Relaxed structures: P63/mmc BaAgSb(10-12) on R-3m KDyS2(10-11)

2 cells of BaAgSb(10-12) on 4 of KDyS2(10-11), with [1-210] along [2-31-1]; the film is strained by +1.9% and −3.7% in the plane and +0.9% along its normal. The learned potential PET-MAD placed the film on the substrate, for up to three pairs of terminations. DFT then relaxed up to 6 Å on each side of the interface, with the rest of the substrate held and the rest of the film rigid, and the same atoms of each slab alone.

The interface (32 Ag, 32 Ba, 24 Dy, 24 K, 48 S and 32 Sb atoms), relaxed in r2SCAN+rVV10:
192
Lattice="-6.0276 -7.3659 0 10.0459 -7.3659 0 0 0 60.48" pbc="T T F"
K 6.003 -10.403 7.514
K 3.994 -3.037 7.514
S -0.032 -8.285 8.395
S 8.004 -8.285 8.395
S -3.985 -8.22 8.35
S 4.052 -8.22 8.35
Dy 4.003 -14.31 9.425
Dy 1.994 -6.944 9.425
Dy -1.995 -6.87 9.472
Dy 6.042 -6.87 9.472
S -4.038 -5.078 10.15
S 3.999 -5.079 10.15
S 2.029 -12.506 10.21
S 0.019 -5.14 10.21
K 0.042 -10.183 10.928
K 3.978 -10.167 10.907
K -1.967 -2.817 10.928
K 1.968 -2.801 10.907
S -2.02 -7.854 11.922
S 2.02 -7.854 11.912
S 6.017 -7.854 11.922
S 0.011 -0.488 11.912
Dy -4.021 -6.123 12.744
Dy 4.016 -6.123 12.744
Dy 0.004 -6.141 12.751
Dy 8.041 -6.141 12.751
S 4.018 -11.869 13.668
S -2.009 -4.503 13.668
S 2.009 -4.503 13.668
S 6.028 -4.503 13.668
K -2.009 -9.558 14.474
K 2.009 -9.558 14.474
K 6.028 -9.558 14.474
K 0 -2.192 14.474
S -4.018 -7.248 15.28
S 0 -7.248 15.28
S 4.018 -7.248 15.28
S 8.037 -7.248 15.28
Dy 4.018 -12.967 16.192
Dy -2.009 -5.601 16.192
Dy 2.009 -5.601 16.192
Dy 6.028 -5.601 16.192
S 2.009 -11.321 17.104
S 6.028 -11.321 17.104
S 0 -3.955 17.104
S 4.018 -3.955 17.104
K 0 -9.01 17.911
K 4.018 -9.01 17.911
K 8.037 -9.01 17.911
K 2.009 -1.644 17.911
S 4.018 -14.065 18.717
S -2.009 -6.699 18.717
S 2.009 -6.699 18.717
S 6.028 -6.699 18.717
Dy 2.009 -12.419 19.629
Dy -4.018 -5.053 19.629
Dy 0 -5.053 19.629
Dy 4.018 -5.053 19.629
S 0 -10.772 20.541
S 4.018 -10.773 20.541
S -2.009 -3.407 20.541
S 2.009 -3.407 20.541
K -2.009 -8.462 21.347
K 2.009 -8.462 21.347
K 6.028 -8.462 21.347
K 0 -1.096 21.347
S -4.018 -6.151 22.153
S 0 -6.152 22.153
S 4.018 -6.152 22.153
S 8.037 -6.152 22.153
Dy 4.014 -11.897 23.039
Dy -1.973 -4.51 23.069
Dy 1.979 -4.497 23.076
Dy 6.02 -4.534 23.052
S -1.988 -10.174 23.928
S 6.028 -10.175 23.911
S 1.997 -10.216 23.963
S -0.008 -2.873 23.993
K -4.076 -7.859 24.804
K 3.965 -7.85 24.784
K 0.068 -7.892 24.896
K 8.126 -7.923 24.902
S 4.016 -12.929 25.613
S -2.025 -5.569 25.598
S 2.03 -5.579 25.607
S 6.016 -5.59 25.579
Dy 6.008 -11.207 26.302
Dy 2.032 -11.25 26.407
Dy 3.932 -3.812 26.352
Dy 0.069 -3.912 26.63
S 3.993 -9.657 27.288
S 2.013 -2.246 27.262
S 7.964 -9.876 27.536
S -0.007 -10.036 27.63
K 6.052 -7.572 27.946
K -1.58 -7.478 27.948
Ag 4.223 -10.215 29.726
Sb 0.498 -4.822 29.842
Ba -0.108 -1.307 29.839
Ag 7.179 -6.512 30.597
Ba -2.992 -4.652 30.568
Ba 0.123 -10.383 30.712
Sb -3.039 -7.992 30.783
Ba 3.107 -6.868 30.806
Sb 3.267 -12.406 30.96
Ag 2.551 -3.351 31.118
Sb 5.981 -8.763 31.308
Ag -0.476 -7.004 31.277
Ag -5.034 -6.558 32.708
Ag 7.744 -9.923 33.209
Sb 4.158 -4.527 33.179
Sb 1.135 -8.18 33.279
Ba 0.506 -4.681 33.716
Ba 4.035 -10.385 33.759
Ba 7.107 -6.593 33.881
Ba -2.47 -8.479 33.968
Ag 0.353 -10.61 34.309
Ag 3.408 -6.926 34.301
Sb -3.145 -4.985 34.258
Sb -0.125 -1.244 34.294
Sb 1.874 -11.644 36.387
Sb 4.888 -7.961 36.387
Ag -1.64 -6.1 36.38
Ag 1.374 -2.417 36.38
Ba 4.762 -13.766 36.91
Ba 7.776 -10.083 36.91
Ba 1.244 -8.241 36.911
Ba 4.258 -4.558 36.911
Ag 4.128 -10.378 37.443
Sb -2.391 -8.52 37.431
Ag 7.142 -6.695 37.443
Sb 0.622 -4.837 37.431
Sb 5.66 -11.473 39.516
Ag -0.868 -9.612 39.509
Sb 8.674 -7.79 39.516
Ag 2.146 -5.929 39.509
Ba 2.016 -11.753 40.041
Ba 5.03 -8.07 40.041
Ba -1.499 -6.23 40.039
Ba 1.515 -2.547 40.039
Sb 1.394 -8.349 40.561
Ag -5.146 -6.524 40.573
Sb 4.408 -4.666 40.561
Ag -2.132 -2.842 40.573
Ag 2.917 -9.441 42.639
Sb -3.615 -7.619 42.646
Ag 5.931 -5.758 42.639
Sb -0.601 -3.936 42.646
Ba 5.801 -11.582 43.17
Ba -0.727 -9.742 43.169
Ba 8.815 -7.899 43.17
Ba 2.287 -6.059 43.169
Sb 2.166 -11.861 43.69
Sb 5.179 -8.178 43.69
Ag -1.361 -6.354 43.702
Ag 1.653 -2.671 43.702
Ag 3.689 -12.954 45.768
Ag 6.703 -9.271 45.768
Sb 0.171 -7.449 45.775
Sb 3.185 -3.766 45.775
Ba 3.058 -9.571 46.298
Ba -3.473 -7.729 46.3
Ba 6.072 -5.888 46.298
Ba -0.459 -4.046 46.3
Sb 5.951 -11.69 46.82
Ag -0.589 -9.866 46.832
Sb 8.965 -8.007 46.82
Ag 2.425 -6.183 46.832
Sb 0.936 -10.992 48.921
Sb 3.95 -7.309 48.921
Ag -2.604 -5.414 48.881
Ag 0.41 -1.731 48.881
Ba 3.79 -13.059 49.355
Ba 6.804 -9.376 49.355
Ba 0.295 -7.56 49.434
Ba 3.309 -3.877 49.434
Ag 3.152 -9.705 50.029
Sb -3.412 -7.798 49.974
Ag 6.166 -6.022 50.029
Sb -0.398 -4.115 49.974
Ag -1.781 -8.943 51.974
Ag 1.233 -5.26 51.974
Sb 4.705 -10.818 52.114
Sb 7.719 -7.135 52.114
Ba -2.335 -5.634 52.479
Ba 0.679 -1.951 52.479
Ag 3.935 -13.247 52.714
Ba 0.933 -11.044 52.676
Ag 6.949 -9.564 52.714
Ba 3.947 -7.361 52.676
Sb 0.477 -7.686 52.972
Sb 3.491 -4.003 52.972

The strained slab of P63/mmc BaAgSb(10-12) alone (32 Ag, 32 Ba and 32 Sb atoms), relaxed in r2SCAN+rVV10:
96
Lattice="-6.0276 -7.3659 0 10.0459 -7.3659 0 0 0 35.84" pbc="T T F"
Sb -2.675 -8.293 6.558
Sb 0.339 -4.611 6.558
Ag 3.999 -10.15 6.732
Ag 7.013 -6.467 6.732
Ba -3.1 -4.955 6.831
Ba -0.087 -1.272 6.831
Ba 0.115 -10.373 7.079
Ba 3.129 -6.69 7.079
Sb 3.139 -12.512 7.407
Sb 6.153 -8.829 7.407
Ag -0.414 -7.044 7.535
Ag 2.599 -3.361 7.535
Ag 4.706 -13.656 9.477
Ag 7.72 -9.973 9.477
Sb 1.2 -8.203 9.558
Sb 4.213 -4.519 9.558
Ba -2.502 -8.431 10.077
Ba 0.512 -4.748 10.077
Ba 4.049 -10.295 10.158
Ba 7.063 -6.612 10.158
Ag 0.391 -10.59 10.639
Ag 3.405 -6.907 10.639
Sb -3.149 -4.985 10.599
Sb -0.136 -1.302 10.599
Sb 1.896 -11.666 12.701
Sb 4.91 -7.983 12.701
Ag -1.618 -6.122 12.694
Ag 1.395 -2.439 12.694
Ba 4.783 -13.788 13.224
Ba 7.797 -10.105 13.224
Ba 1.266 -8.263 13.225
Ba 4.279 -4.58 13.225
Sb -2.37 -8.542 13.745
Sb 0.644 -4.859 13.745
Ag 4.149 -10.4 13.757
Ag 7.163 -6.717 13.757
Sb 5.681 -11.495 15.83
Ag -0.847 -9.634 15.823
Sb 8.695 -7.812 15.83
Ag 2.167 -5.951 15.823
Ba 2.037 -11.775 16.355
Ba 5.051 -8.092 16.355
Ba -1.477 -6.251 16.353
Ba 1.536 -2.568 16.353
Sb 1.415 -8.371 16.875
Ag -5.125 -6.546 16.887
Sb 4.429 -4.688 16.875
Ag -2.111 -2.863 16.887
Ag 2.939 -9.463 18.953
Sb -3.593 -7.641 18.96
Ag 5.952 -5.78 18.953
Sb -0.579 -3.958 18.96
Ba 5.823 -11.604 19.484
Ba -0.706 -9.763 19.483
Ba 8.836 -7.921 19.484
Ba 2.308 -6.08 19.483
Sb 2.187 -11.883 20.004
Sb 5.201 -8.2 20.004
Ag -1.34 -6.375 20.016
Ag 1.674 -2.692 20.016
Ag 3.71 -12.975 22.082
Ag 6.724 -9.293 22.082
Sb 0.192 -7.47 22.089
Sb 3.206 -3.787 22.089
Ba 3.079 -9.593 22.612
Ba -3.452 -7.75 22.614
Ba 6.093 -5.91 22.612
Ba -0.438 -4.067 22.614
Sb 5.972 -11.712 23.134
Ag -0.568 -9.888 23.146
Sb 8.986 -8.029 23.134
Ag 2.446 -6.205 23.146
Sb 0.957 -11.014 25.234
Sb 3.971 -7.331 25.234
Ag -2.583 -5.436 25.195
Ag 0.431 -1.753 25.195
Ba 3.811 -13.081 25.669
Ba 6.825 -9.398 25.669
Ba 0.317 -7.582 25.747
Ba 3.33 -3.899 25.747
Ag 3.173 -9.726 26.343
Sb -3.391 -7.82 26.288
Ag 6.187 -6.043 26.343
Sb -0.377 -4.137 26.288
Ag -1.76 -8.964 28.288
Ag 1.254 -5.282 28.288
Sb 4.726 -10.839 28.428
Sb 7.74 -7.157 28.428
Ba -2.314 -5.656 28.793
Ba 0.7 -1.973 28.793
Ag 3.956 -13.269 29.028
Ba 0.954 -11.066 28.99
Ag 6.97 -9.586 29.028
Ba 3.968 -7.383 28.99
Sb 0.498 -7.708 29.285
Sb 3.512 -4.025 29.285
